Relaxed structures: amorphous Al75Ba25 oxynitride with 16% N

A learned potential made each cell by melting and quenching, and DFT then relaxed it at 0 K.

A cell of the glass, with its volume free (Al33Ba11N9O47), relaxed in r2SCAN+rVV10:
100
Lattice="11.1926 0 0 0 11.1926 0 0 0 11.1926" pbc="T T T"
N 1.003 10.651 0.111
O 0.182 5.216 0.242
O 6.096 10.319 0.209
Al 3.014 4.993 0.527
O 8.928 9.289 0.481
O 4.736 5.315 0.792
Ba 4.115 8.406 0.936
O 6.648 7.927 1.135
Al 9.897 8.053 1.415
O 5.615 1.565 1.542
Al 10.142 2.238 1.591
O 8.509 1.705 1.833
Ba 2.956 1.871 1.766
O 8.932 6.624 1.753
O 7.131 4.104 1.863
Al 0.732 10.641 1.955
N 2.255 4.479 2.071
Al 0.512 4.958 2.057
O 0.089 1.061 2.164
Al 5.698 4.987 2.216
Al 6.972 2.428 2.315
O 10.496 3.746 2.495
Al 7.476 7.299 2.541
N 10.868 9.194 2.492
Ba 7.218 10.666 2.81
O 2.506 8.19 3.019
O 2.21 10.903 2.964
O 0.251 6.382 3.053
O 4.863 3.949 3.432
O 6.289 6.248 3.377
Al 0.827 7.995 3.436
O 4.906 9.787 3.426
Al 3.093 4.441 3.66
O 8.39 8.317 3.696
Al 3.208 9.642 3.667
O 6.766 1.959 4.047
Al 9.853 9.368 4.097
Ba 9.374 5.423 4.369
Ba 11.055 1.66 4.591
O 2.485 3.076 4.563
O 3.732 5.781 4.67
O 9.211 10.837 4.714
Al 5.305 4.863 4.958
N 0.207 8.818 5.04
Ba 4.132 1.15 5.11
O 3.12 9.669 5.426
O 7.024 4.466 5.487
Al 7.303 2.62 5.571
Ba 4.96 7.889 5.683
O 9.022 2.548 5.909
Al 1.489 9.843 5.994
O 1.419 0.355 6.232
O 11.106 6.415 6.581
O 4.779 4.568 6.654
Ba 2.137 4.972 6.731
Al 10.904 8.132 6.669
O 0.349 2.713 6.945
N 6.269 2.051 7.027
O 9.252 4.857 7.093
Al 7.51 5.108 7.144
O 7.056 6.79 7.239
Ba 8.602 11.075 7.202
O 9.32 8.587 7.271
Al 9.923 3.226 7.398
Al 1.555 1.568 7.453
O 3.201 2.3 7.473
O 1.081 8.999 7.495
Al 4.826 3.081 7.551
O 3.439 7.16 7.692
Al 10.502 5.861 8.175
Al 8.206 7.679 8.303
O 8.925 2.318 8.534
Al 2.196 8.056 8.507
O 7.026 4.343 8.639
Al 7.087 2.555 8.669
O 11.001 4.296 8.85
O 0.883 6.813 8.945
N 1.676 1.151 9.231
O 9.241 6.568 9.17
O 4.627 3.307 9.282
Ba 5.141 6.09 9.263
O 7.148 8.462 9.439
Al 3.2 2.29 9.548
O 2.908 9.233 9.631
N 9.924 11.097 9.713
Al 8.931 1.406 10.12
Al 2.474 10.847 10.108
N 7.118 1.591 10.191
Al 0.205 0.855 10.294
Al 0.452 3.743 10.375
O 3.918 0.831 10.541
O 2.284 3.596 10.573
Al 0.848 6.715 10.677
Al 10.494 9.73 10.767
N 10.5 2.396 10.951
Ba 8.54 4.811 11.005
O 2.554 6.534 11.018
Al 5.757 0.822 11.11
Al 7.251 9.052 11.067
O 11.015 8.021 11.185

A cell of the glass, with its volume free (Al33Ba11N9O47), relaxed in r2SCAN+rVV10:
100
Lattice="11.2884 0 0 0 11.2884 0 0 0 11.2884" pbc="T T T"
O 3.662 8.274 0.092
Al 8.87 9.981 0.131
Ba 5.89 3.225 0.212
O 1.69 10.16 0.226
O 3.112 2.954 0.255
O 9.734 6.263 0.623
Al 2.743 6.922 0.614
O 1.055 7.462 0.768
O 10.403 9.419 0.826
O 0.952 4.688 1.08
O 6.687 5.92 1.163
O 8.457 3.798 1.3
Al 0.022 6.144 1.356
O 0.681 1.417 1.451
Al 8.365 5.612 1.498
Al 4.694 11.216 1.498
O 8.225 10.27 1.745
Al 1.501 11.131 1.664
N 5.96 1.138 1.999
O 3.05 6.322 2.262
O 3.105 11.24 2.398
N 5.336 9.728 2.545
Al 9.94 9.985 2.56
Al 6.806 10.83 2.682
Ba 2.616 3.329 2.753
O 0.39 10.607 2.914
Al 11.136 1.283 2.982
Al 8.772 3.743 3.022
O 0.24 6.625 3.083
O 9.635 0.425 3.371
O 10.348 3.006 3.367
N 8.728 5.586 3.389
Ba 5.494 6.492 3.398
Al 5.935 2.135 3.514
Al 1.967 7.013 3.523
O 5.295 3.82 3.615
O 9.565 8.66 3.648
Al 3.826 9.965 3.553
O 2.723 8.612 3.85
O 7.672 2.614 3.858
Al 9.948 6.928 3.913
O 0.898 1.773 4.426
O 7.233 11.215 4.363
Al 8.455 1.146 4.506
O 4.858 1.662 4.873
Al 10.758 2.716 5.068
N 2.117 6.587 5.285
O 3.742 10.339 5.298
Al 4.88 3.566 5.398
N 3.075 3.694 5.565
O 10.274 6.991 5.649
Ba 7.862 9.098 5.645
Ba 0.258 10.7 5.67
Al 3.013 8.509 5.77
N 9.433 1.737 5.876
Al 1.854 2.496 5.934
O 4.945 5.505 5.938
Al 4.079 0.61 6.097
Ba 8.139 4.694 6.197
Al 3.124 5.386 6.157
Al 0.633 7.064 6.285
O 4.602 8.087 6.423
O 2.405 1.006 6.607
N 0.3 3.24 6.599
O 6.156 3.291 6.615
N 1.402 8.7 6.776
O 7.282 7 6.911
Al 5.547 6.788 7.094
Al 10.152 2.18 7.45
O 4.92 0.979 7.627
O 9.114 10.038 7.689
O 0.25 6.063 7.758
O 2.934 5.738 7.92
Al 5.702 2.541 8.112
Al 0.025 4.313 8.05
O 9.67 3.666 8.339
O 10.905 0.981 8.45
Al 1.491 9.042 8.526
Ba 9.292 7.497 8.669
O 5.429 6.332 8.823
O 4.518 3.535 9.008
O 2.825 10.023 9.047
Al 10.048 10.829 8.953
Al 4.142 5.213 9.099
Al 1.574 6.014 9.05
Ba 6.641 10.984 9.131
Ba 2.646 1.452 9.247
O 6.86 2.117 9.348
O 11.237 9.589 9.448
N 1.038 4.258 9.536
O 1.37 7.657 9.64
O 8.047 8.924 10.34
O 9.165 0.089 10.392
O 3.103 5.652 10.613
Al 3.249 9.802 10.706
Ba 10.056 2.661 10.888
Ba 6.037 7.714 11.003
Al 2 4.178 11.054
Al 0.486 8.869 11.088
O 4.465 11.005 11.058

A cell of the glass, with its volume free (Al33Ba11N9O47), relaxed in r2SCAN+rVV10:
100
Lattice="11.2417 0 0 0 11.2417 0 0 0 11.2417" pbc="T T T"
O 3.403 6.277 0.188
Ba 2.92 3.739 0.259
Al 8.753 1.426 0.371
Al 5.983 9.505 0.785
Al 2.863 7.836 0.939
O 0.044 7.651 1.091
O 7.651 8.898 1.13
Al 5.723 1.272 1.215
N 4.713 8.303 1.241
O 1.619 11.009 1.225
O 7.331 2.046 1.526
O 10.809 3.564 1.515
O 9.948 0.957 1.603
O 5.744 10.891 1.815
Ba 9.43 5.931 1.926
O 4.335 1.908 2.009
Al 0.192 0.059 2.127
O 7.109 4.761 2.256
Al 10.427 2.382 2.745
Al 0.593 8.265 2.682
O 3.858 4.376 2.786
N 2.447 8.002 2.756
Al 7.466 3.159 2.975
Al 5.529 4.993 3.015
O 11.065 9.842 3.034
Al 4.314 8.046 3.11
Ba 8.045 10.597 3.176
Ba 3.13 11 3.181
O 0.431 1.317 3.399
Al 4.303 2.81 3.501
O 5.133 6.57 3.609
N 8.998 2.704 3.843
O 11.004 7.162 3.82
N 5.971 3.378 4.084
Ba 2.234 5.666 4.413
O 4.759 9.112 4.534
O 3.363 1.949 4.641
N 8.63 8.939 5.039
Al 10.166 7.997 5.121
Al 9.233 3.424 5.503
O 10.794 4.217 5.479
Ba 10.501 0.32 5.551
Ba 6.607 7.128 5.572
Al 6.211 3.904 5.799
O 7.667 0.161 5.957
O 7.891 4.645 5.987
O 0.334 8.808 6.115
Al 3.299 1.202 6.197
O 1.908 0.1 6.267
Al 4.759 9.654 6.27
O 4.808 0.23 6.45
O 4.849 4.879 6.381
Al 11.105 5.469 6.628
N 9.876 6.857 6.604
Al 7.993 9.737 6.559
Al 6.438 0.975 6.892
O 1.537 5.578 6.887
Al 1.687 9.712 6.893
O 9.163 2.472 6.98
O 5.917 2.679 7.031
O 3.276 9.021 7.018
N 6.307 9.206 7.215
Al 8.698 5.586 7.344
O 3.179 2.413 7.417
Al 4.397 3.651 7.621
Al 10.689 8.203 7.658
O 9.407 9.522 7.786
Ba 0.802 2.859 8.093
O 10.151 4.865 8.12
O 10.408 0.765 8.422
O 0.736 9.692 8.427
O 7.251 1.029 8.502
O 7.45 5.93 8.451
Al 8.987 1.785 8.616
Ba 2.888 6.695 8.715
Al 6.131 8.816 8.978
Al 10.426 10.412 8.961
O 4.256 4.259 9.222
O 11.212 7.31 9.215
O 5.091 7.567 9.538
Al 10.563 5.68 9.652
O 7.742 8.433 9.735
Al 6.583 0.333 9.986
Al 7.684 6.7 10.021
Ba 6.675 3.807 10.156
O 5.659 10.069 10.206
N 9.284 2.623 10.298
O 0.478 4.62 10.337
Ba 2.617 11.164 10.296
O 1.1 2.074 10.544
O 10.297 9.557 10.53
O 9.198 6.09 10.618
O 5.469 1.479 10.732
Al 0.328 8.305 10.746
O 2.053 8.588 10.786
N 8.087 11.205 10.863
Al 10.979 3.109 11.027
Al 8.538 9.485 10.969
O 6.527 6.101 11.191
Al 5.027 6.95 11.191

A cell of the glass, with its volume free (Al33Ba11N9O47), relaxed in r2SCAN+rVV10:
100
Lattice="11.3076 0 0 0 11.3076 0 0 0 11.3076" pbc="T T T"
O 0.25 8.726 0.176
O 8.037 0.145 0.401
Ba 2.028 4.552 0.513
O 10.808 0.628 0.625
Ba 1.739 10.688 0.626
O 10.968 3.506 0.918
Ba 5.756 0.364 0.996
O 3.938 9.493 1.231
Al 9.313 0.458 1.499
Al 4.943 6.203 1.53
O 6.523 5.427 1.721
O 6.699 2.753 1.837
N 3.976 4.712 2.238
O 9.111 4.921 2.303
O 8.081 7.79 2.262
O 9.311 1.985 2.53
Al 5.613 3.96 2.494
Al 10.288 3.616 2.56
O 9.271 10.331 2.578
Al 7.912 6.116 2.748
Ba 0.569 8.436 2.791
Al 4.396 9.13 2.901
N 4.575 7.282 2.99
Al 7.83 9.304 3.154
Al 7.677 2.302 3.255
N 6.054 9.801 3.344
Al 3.312 5.952 3.467
O 1.584 6.11 3.494
O 2.851 9.675 3.633
O 7.254 0.839 3.998
N 11.225 3.841 4.128
O 5.701 3.379 4.169
O 10.398 7.067 4.217
N 7.162 5.94 4.458
Al 0.169 5.697 4.622
Al 5.552 6.905 4.575
O 8.346 3.247 4.656
Al 6.028 11.1 4.668
O 8.46 9.147 4.827
Ba 9.742 0.258 4.901
Ba 3.023 2.6 4.891
O 4.375 0.295 5.017
Al 6.87 4.169 5.144
O 4.03 5.942 5.123
Al 2.862 10.637 5.129
O 1.553 0.524 5.269
Al 9.948 3.59 5.428
Al 9.797 8.148 5.448
O 5.736 8.078 5.938
O 11.105 9.223 5.887
O 10.034 5.257 5.992
Al 8.364 5.908 5.98
O 1.215 6.707 6.171
O 6.937 10.652 6.193
Al 7.355 8.847 6.363
Al 2.874 6.02 6.489
N 2.769 9.41 6.544
O 7.352 4.672 6.732
N 8.637 7.483 6.714
Al 1.18 8.475 6.702
O 2.484 4.36 6.809
O 10.067 2.744 6.956
Al 4.298 8.426 6.954
Ba 0.603 0.475 7.637
O 9.152 0.527 7.826
O 4.948 3.017 7.819
N 3.723 6.911 7.808
Al 7.677 10.991 7.771
Al 3.342 3.645 8.179
Ba 0.108 4.841 8.239
N 7.586 9.22 8.33
O 4.64 9.527 8.28
Al 9.123 2.199 8.408
O 2.239 2.333 8.443
Al 8.631 7.623 8.545
O 1.11 8.929 8.466
Al 2.841 9.592 8.644
Ba 5.957 5.421 8.66
O 6.359 0.272 8.8
Al 5.85 1.972 8.937
O 7.513 2.698 9.041
O 10.209 7.69 9.238
Al 6.069 9.832 9.173
O 3.37 4.799 9.522
Al 3.086 6.631 9.531
O 2.535 11.127 9.461
O 10.332 2.567 9.684
O 7.943 6.426 9.651
Al 2.903 1.5 9.825
O 1.352 6.455 9.948
Al 0.463 8 9.9
O 3.067 8.473 10.061
O 4.594 1.798 10.225
O 5.925 9.291 10.79
O 1.72 1.972 11.071
Al 11.241 2.124 11.157
Ba 8.348 4.187 11.216
O 4.434 6.746 11.246
Al 4.41 8.535 11.187
Ba 8.768 8.928 11.299

A cell of the glass, with its volume free (Al33Ba11N9O47), relaxed in r2SCAN+rVV10:
100
Lattice="11.1507 0 0 0 11.1507 0 0 0 11.1507" pbc="T T T"
O 3.105 3.303 0.185
Al 5.794 9.826 0.236
O 10.263 0.015 0.312
O 1.114 5.26 0.589
O 5.313 5.281 0.591
Al 2.204 9.906 0.57
Al 4.719 3.606 0.774
Al 2.271 6.627 0.797
N 1.463 8.238 0.845
N 4.009 9.837 0.795
O 8.688 6.571 1.27
Al 7.592 7.954 1.264
O 5.83 7.809 1.619
O 6.358 10.883 1.652
O 1.395 11.061 1.837
O 3.604 6.796 2.027
Al 10.716 11.015 2.009
Ba 0.964 3.123 2.136
Al 5.306 6.194 2.115
Al 4.146 8.605 2.162
O 9.275 3.965 2.278
O 10.573 9.3 2.4
O 4.687 3.219 2.467
Al 1.052 8.552 2.609
Al 8.475 5.508 2.67
Ba 3.862 0.626 2.842
O 7.979 8.796 2.788
N 9.765 0.922 3.145
N 6.662 5.361 3.082
Al 6.729 9.983 3.115
Al 8.995 2.586 3.379
O 2.674 8.908 3.388
O 7.175 2.491 3.549
Al 9.581 8.233 3.541
Al 5.925 3.767 3.556
O 5.095 9.396 3.638
O 0.204 7.413 3.702
O 1.669 4.826 3.771
O 8.674 6.656 4.09
O 7.382 10.958 4.506
Al 1.19 6.314 4.638
O 5.116 6.94 4.567
Al 6.846 6.404 4.672
Al 9.321 11.012 4.675
Al 6.725 1.394 4.832
Al 3.821 8.322 4.772
O 9.44 3.2 4.942
O 9.582 9.303 4.907
O 4.937 1.43 5.081
O 0.997 2.364 5.157
O 5.392 4.216 5.207
O 2.772 6.879 5.222
Al 1.491 4.026 5.336
Al 4.129 5.627 5.639
Al 10.539 2.26 5.909
O 3.082 4.095 6.131
N 0.495 5.473 6.088
N 9.993 0.57 6.198
O 3.662 9.335 6.209
Al 5.25 2.773 6.326
Ba 1.585 10.994 6.283
O 6.918 2.065 6.409
O 7.087 6.301 6.398
Ba 9.525 7.584 6.778
Ba 5.825 10.414 6.857
Ba 8.269 4.129 7.005
O 4.487 6.286 7.198
O 10.737 3.231 7.492
Al 3.056 3.428 7.792
Al 0.267 4.962 7.773
O 11.092 9.422 7.833
Al 10.012 10.859 7.809
O 2.211 1.821 7.925
Al 6.014 6.823 7.908
O 7.044 8.329 7.898
N 4.82 2.99 8.084
Ba 2.619 7.643 8.115
Al 0.705 2.473 8.693
N 1.685 4.255 8.746
O 10.333 5.953 8.74
O 8.564 10.417 8.691
O 10.897 0.892 8.797
O 6.137 5.358 9.169
O 7.866 3.18 9.324
Al 6.145 3.533 9.299
Al 7.27 9.374 9.287
O 5.039 7.673 9.362
O 5.922 10.577 9.686
Ba 3.851 1.031 9.886
Al 4.934 6.196 10.238
O 1.684 10.713 10.263
Al 0.338 0.665 10.432
O 3.149 6.029 10.449
Ba 10.352 8.567 10.431
O 0.579 2.436 10.546
Al 2.113 4.484 10.484
Ba 9.524 4.618 10.711
Ba 7.936 1.02 10.827
O 5.714 2.705 10.834
N 7.533 8.983 10.995

A cell of the glass, with its volume free (Al33Ba11N9O47), relaxed in r2SCAN+rVV10:
100
Lattice="11.2525 0 0 0 11.2525 0 0 0 11.2525" pbc="T T T"
O 6.284 3.692 0.106
O 0.782 6.281 0.086
N 11.192 3.331 0.241
Ba 3.33 5.325 0.36
O 7.141 6.789 0.4
O 4.488 7.661 0.395
Al 9.384 3.25 0.489
O 9.392 5.165 0.511
O 6.808 1.098 0.563
Al 3.955 9.329 0.579
Al 7.065 10.589 0.708
Al 0.878 1.88 0.761
Al 11.171 5.024 0.934
Al 10.185 10.659 0.854
N 10.954 8.974 1.239
Al 6.806 2.649 1.415
O 5.517 9.963 1.366
O 11.088 0.692 1.708
O 2.65 9.723 1.68
O 8.595 10.258 1.777
O 2.048 2.68 1.872
O 8.405 3.082 1.959
Ba 3.864 0.772 2.218
Al 1.183 9.001 2.368
O 5.646 2.962 2.643
O 0.334 5.011 2.638
Ba 7.529 5.66 2.637
Al 9.791 9.019 2.672
Al 1.642 3.934 3.002
O 1.84 7.517 3.047
O 3.247 4.874 3.196
O 8.928 7.651 3.185
Al 11.237 0.287 3.484
Ba 6.48 9.049 3.721
Al 4.601 3.739 3.759
N 11.201 9.68 3.759
Al 2.956 6.561 3.945
O 1.651 0.602 3.993
O 4.559 7.212 4.202
O 10.013 1.113 4.401
O 4.853 10.792 4.357
O 3.928 2.329 4.576
O 1.522 3.457 4.657
Ba 10.808 6.641 4.666
O 5.599 4.59 4.854
Ba 8.385 2.743 5.036
Al 2.227 1.81 5.07
O 7.158 6.886 5.128
Al 5.558 6.264 5.325
Ba 2.644 9.551 5.278
Al 4.794 0.887 5.396
O 2.172 6.646 5.523
O 3.264 0.723 6.242
Al 0.721 3.697 6.212
O 10.318 4.177 6.152
O 6.167 1.451 6.269
Ba 10.41 11.055 6.512
O 1.176 2.012 6.556
O 5.055 6.288 6.975
Al 1.747 6.456 7.203
Ba 4.296 3.547 7.358
O 1.618 4.702 7.402
O 0.121 7.109 7.396
Ba 7.586 7.533 7.48
O 6.307 10.026 7.487
Al 2.1 0.914 7.604
Al 6.756 0.511 7.655
O 8.44 0.918 7.873
N 1.558 10.493 7.959
O 9.466 9.23 8.088
O 2.855 7.466 8.286
Al 4.506 6.795 8.519
Al 10.805 8.183 8.637
O 11.035 1.234 8.754
O 3.054 1.732 8.757
O 6.112 3.018 8.923
Ba 10.482 4.219 8.888
Al 2.399 9.196 9.025
O 5.933 0.497 9.23
O 5.565 8.001 9.169
Al 5.647 9.943 9.196
Al 9.374 1.134 9.37
O 7.812 5.434 9.358
O 4.806 5.381 9.529
Al 0.442 10.943 9.588
Al 6.376 4.5 9.788
N 0.79 8.915 9.824
Al 8.86 9.372 9.83
N 3.813 10.051 10.03
Al 3.24 0.675 10.136
N 9.662 7.614 10.091
Al 5.856 1.898 10.318
O 8.81 2.531 10.26
N 9.829 10.864 10.367
N 7.113 9.5 10.459
Al 8.541 6.324 10.706
O 1.546 0.635 10.845
Al 6.09 7.946 10.914
O 4.285 1.674 11.106
Al 0.014 7.868 11.103
